Relaxed surfaces of K3Ta3Si2O13 (P-62m)

Miller indices refer to the conventional cell with roughly a = 9.1 Å, c = 7.9 Å. A slab's termination, or an adsorbate's site, needn't be the most stable one. Unless it was free, the lattice is the bulk crystal's, which may come from another functional.

A (10-10) slab (12 K, 52 O, 8 Si and 12 Ta atoms), relaxed in r2SCAN:
84
Lattice="7.7847 0 0 0 9.1029 0 0 0 31.5472" pbc="T T F"
K 0 1.061 6.47
O 2.111 0.707 7.757
O 5.674 0.707 7.757
K 3.892 2.414 8.636
Si 1.63 0.044 9.091
Si 6.155 0.044 9.091
O 0 9.066 9.186
O 2.093 7.588 9.418
O 5.691 7.588 9.418
O 0 5.741 9.63
O 3.892 5.541 9.705
Ta 1.941 5.767 10.084
Ta 5.844 5.767 10.084
O 2.086 0.913 10.436
O 5.698 0.913 10.436
O 1.869 3.812 10.357
O 5.916 3.812 10.357
Ta 1.94 2.427 11.692
Ta 5.844 2.427 11.692
O 0 2.174 11.848
O 3.892 2.483 11.809
O 1.863 6.264 11.836
O 5.922 6.264 11.836
K 0 8.352 11.773
K 3.892 8.395 11.859
O 1.832 3.832 13.161
O 5.953 3.832 13.161
O 2.092 1.026 13.259
O 5.693 1.026 13.259
O 3.892 5.634 13.639
Ta 1.958 5.627 13.781
Ta 5.827 5.627 13.781
O 0 5.82 13.973
O 2.13 7.622 14.224
O 5.655 7.622 14.224
Si 1.636 0.032 14.427
Si 6.149 0.032 14.427
O 0 0.02 14.503
K 0 2.796 14.817
K 3.892 2.719 14.871
O 2.139 5.134 15.677
O 5.646 5.134 15.677
O 2.139 0.582 15.87
O 5.646 0.582 15.87
K 0 7.348 16.73
K 3.892 7.27 16.676
O 0 4.572 17.044
Si 1.636 4.583 17.12
Si 6.149 4.583 17.12
O 2.13 3.07 17.324
O 5.655 3.07 17.324
O 0 1.268 17.574
Ta 1.958 1.075 17.766
Ta 5.827 1.075 17.766
O 3.892 1.083 17.908
O 2.092 5.577 18.288
O 5.693 5.577 18.288
O 1.832 8.383 18.386
O 5.953 8.383 18.386
O 1.863 1.713 19.711
O 5.922 1.713 19.711
K 3.892 3.844 19.688
O 0 6.725 19.699
O 3.892 7.035 19.738
K 0 3.8 19.775
Ta 1.94 6.978 19.855
Ta 5.844 6.978 19.855
O 2.086 5.465 21.111
O 5.698 5.465 21.111
O 1.869 8.364 21.19
O 5.916 8.364 21.19
Ta 1.941 1.216 21.463
Ta 5.844 1.216 21.463
O 3.892 0.99 21.842
O 0 1.19 21.917
O 2.093 3.037 22.129
O 5.691 3.037 22.129
O 0 4.515 22.361
Si 1.63 4.596 22.456
Si 6.155 4.596 22.456
K 3.892 6.965 22.911
O 2.111 5.258 23.79
O 5.674 5.258 23.79
K 0 5.612 25.077

A (0001) slab (12 K, 52 O, 8 Si and 12 Ta atoms), relaxed in r2SCAN with the first 40 atoms held:
84
Lattice="9.1029 0 0 -4.5515 7.8834 0 0 0 29.3646" pbc="T T F"
O 2.492 0 11.672
K 5.505 0 11.672
O -1.246 2.158 11.672
O 4.551 2.628 11.672
K 1.799 3.116 11.672
K -2.752 4.767 11.672
O 0 5.256 11.672
O 3.305 5.725 11.672
Si 4.551 2.628 13.314
Si 0 5.256 13.314
O 7.494 0 13.474
O 0.805 1.394 13.474
O -3.747 6.49 13.474
Ta 2.158 0 13.619
Ta -1.079 1.869 13.619
Ta 3.472 6.014 13.619
O 3.601 1.425 13.8
O 6.068 2.406 13.8
O -0.566 3.831 13.8
O 3.985 4.052 13.8
O 1.516 5.477 13.8
O -0.95 6.458 13.8
O 2.069 0 15.565
K 5.447 0 15.565
O -1.034 1.792 15.565
K 1.828 3.166 15.565
K -2.724 4.718 15.565
O 3.517 6.092 15.565
O 3.601 1.425 17.33
O 6.068 2.406 17.33
O -0.566 3.831 17.33
O 3.985 4.052 17.33
O 1.516 5.477 17.33
O -0.95 6.458 17.33
Ta 2.158 0 17.51
Ta -1.079 1.869 17.51
Ta 3.472 6.014 17.51
O 7.494 0 17.656
O 0.805 1.394 17.656
O -3.747 6.49 17.656
O 2.185 0 7.721
O -1.093 1.893 7.721
O 3.459 5.991 7.721
K 5.627 0 7.789
K 1.738 3.01 7.789
K -2.813 4.873 7.789
Ta 2.154 0 9.518
O 3.641 1.409 9.532
Ta -1.077 1.865 9.518
O 6.063 2.449 9.532
O -0.6 3.857 9.532
O 3.951 4.026 9.532
O 1.511 5.435 9.532
Ta 3.474 6.018 9.518
O -0.911 6.475 9.532
O 7.461 0 9.775
O 0.821 1.422 9.775
O -3.731 6.462 9.775
Si 4.551 2.628 10.019
Si 0 5.256 10.019
Si 4.551 2.628 17.826
Si 0 5.256 17.826
K 5.545 0 19.516
O 4.551 2.628 19.525
K 1.779 3.081 19.516
K -2.773 4.802 19.516
O 0 5.256 19.525
O 2.387 0 19.565
O -1.194 2.067 19.565
O 3.358 5.816 19.565
Si 4.551 2.628 21.196
Si 0 5.256 21.196
Ta 2.194 0 21.356
Ta -1.097 1.9 21.356
Ta 3.455 5.983 21.356
O 7.558 0 21.587
O 0.772 1.338 21.587
O -3.779 6.546 21.587
O 3.561 1.425 21.66
O 6.089 2.371 21.66
O -0.547 3.796 21.66
O 4.005 4.088 21.66
O 1.537 5.512 21.66
O -0.991 6.459 21.66

A (0001) slab (24 K, 104 O, 16 Si and 24 Ta atoms), relaxed in r2SCAN:
168
Lattice="9.1029 0 0 0 15.7668 0 0 0 31.1295" pbc="T T F"
O 6.881 8.078 7.549
O 3.436 9.923 7.544
O 8.165 13.686 7.509
K 6.232 10.869 7.558
K 0.693 7.932 7.712
K 1.764 12.493 7.74
Ta 8.015 13.91 9.249
O 1.55 5.49 9.311
Ta 6.695 7.857 9.298
Ta 3.454 9.736 9.315
O 3.53 14.369 9.347
O 7.58 0.07 9.435
O 3.589 1.395 9.442
O 8.571 3.761 9.404
O 8.172 6.432 9.419
O 2.917 7.813 9.444
O 1.467 10.268 9.398
O 6.06 13.396 9.422
O 6.118 2.4 9.455
O 3.974 4.066 9.459
O 5.27 6.488 9.482
O 8.122 9.317 9.543
O 3.966 11.745 9.487
O 8.536 11.953 9.53
O 0.852 14.439 9.519
O 0.813 1.371 9.609
O 5.318 9.251 9.575
Ta 8.024 1.895 9.823
Si 0.034 5.216 9.833
Ta 3.454 5.968 9.8
Ta 2.188 0.025 9.858
Si 4.566 2.615 9.87
Si 4.529 13.2 9.881
Si 9.089 10.515 9.975
K 6.274 10.929 11.425
O 4.579 2.599 11.533
K 6.335 4.896 11.456
O 0.091 5.203 11.491
O 6.909 7.83 11.54
K 1.011 7.893 11.528
K 1.719 12.731 11.546
O 4.504 13.297 11.529
K 5.722 15.758 11.478
O 7.937 1.986 11.611
K 1.802 3.039 11.634
O 3.342 5.869 11.587
O 3.254 9.891 11.55
O 0.066 10.515 11.609
O 7.954 13.795 11.575
O 2.366 15.749 11.64
Si 0.021 5.241 13.14
Si 4.569 2.618 13.178
Si 0.002 10.512 13.239
Si 4.543 13.172 13.166
Ta 6.71 7.88 13.364
O 5.338 9.271 13.402
Ta 3.447 9.756 13.378
Ta 8.025 13.896 13.405
O 5.348 6.473 13.49
O 2.932 7.869 13.516
O 0.821 14.384 13.533
O 7.5 0.016 13.557
O 0.818 1.396 13.557
O 8.528 3.824 13.629
O 3.978 4.046 13.642
O 8.177 6.457 13.604
O 3.97 11.724 13.581
O 6.07 13.358 13.647
O 3.615 1.416 13.685
O 6.085 2.415 13.691
O 1.531 5.44 13.67
O 8.13 9.308 13.684
O 8.531 11.946 13.701
Ta 8.038 1.863 13.801
Ta 3.48 6.017 13.77
O 1.507 10.282 13.769
O 3.606 14.35 13.75
Ta 2.158 15.764 13.817
K 0.849 7.871 15.526
O 6.699 7.88 15.488
O 3.523 9.792 15.505
K 6.383 11.084 15.452
O 8.022 13.892 15.537
O 8.074 1.909 15.624
K 6.413 4.684 15.568
O 3.47 6.008 15.592
K 1.862 12.568 15.561
O 2.148 15.763 15.641
K 5.4 15.754 15.603
K 1.832 3.201 15.677
Ta 6.71 7.881 17.313
Ta 3.486 9.746 17.328
O 3.579 1.425 17.445
O 6.059 2.398 17.361
O 3.98 4.063 17.429
O 8.158 6.467 17.379
O 8.167 9.299 17.445
O 1.534 10.299 17.439
Ta 8.031 13.9 17.359
O 8.522 3.84 17.549
O 1.519 5.475 17.483
O 3.976 11.707 17.5
O 8.529 11.929 17.488
O 6.082 13.323 17.46
O 3.626 14.34 17.525
O 5.373 6.5 17.596
O 2.948 7.9 17.573
O 5.369 9.28 17.572
O 0.797 14.356 17.639
O 7.484 15.752 17.613
O 0.787 1.387 17.727
Ta 3.473 6.012 17.724
Ta 7.998 1.872 17.752
Ta 2.158 15.764 17.765
Si 4.554 2.628 17.89
Si 9.094 5.289 17.963
Si 0.018 10.501 17.952
Si 4.572 13.124 17.989
O 4.618 2.631 19.521
O 6.918 7.865 19.489
O 3.385 9.869 19.519
K 6.354 10.923 19.495
O 7.893 13.753 19.542
K 5.563 0.01 19.602
O 7.806 2.008 19.579
K 6.271 4.848 19.583
O 9.056 5.414 19.601
O 3.402 5.912 19.555
O 0.027 10.482 19.597
O 4.642 13.086 19.638
O 2.358 15.713 19.589
K 1.722 3.046 19.704
K 1.17 7.875 19.651
K 1.784 12.78 19.673
Si 4.538 2.631 21.154
Si 9.08 5.316 21.248
Ta 6.74 7.908 21.271
Ta 3.473 9.779 21.307
Si 0.014 10.498 21.259
Si 4.586 13.1 21.296
Ta 8.006 13.852 21.329
O 5.365 9.255 21.521
O 0.767 1.367 21.555
O 3.57 1.434 21.587
O 8.518 3.862 21.642
O 3.985 4.069 21.599
O 5.403 6.556 21.61
O 0.718 14.371 21.647
O 6.019 2.384 21.731
O 1.509 5.513 21.707
O 3.028 7.954 21.694
O 8.14 9.278 21.687
O 1.567 10.283 21.674
O 4.019 11.645 21.725
O 8.525 11.949 21.67
O 3.621 14.316 21.711
O 7.468 15.696 21.686
Ta 8.006 1.853 21.814
O 8.082 6.486 21.782
O 6.101 13.373 21.818
Ta 2.143 15.74 21.831
Ta 3.464 6.026 21.88
K 5.244 0.048 23.417
K 6.316 4.61 23.389
O 2.33 0.195 23.581
O 7.988 2.04 23.585
K 1.68 2.986 23.571
O 3.614 5.802 23.62
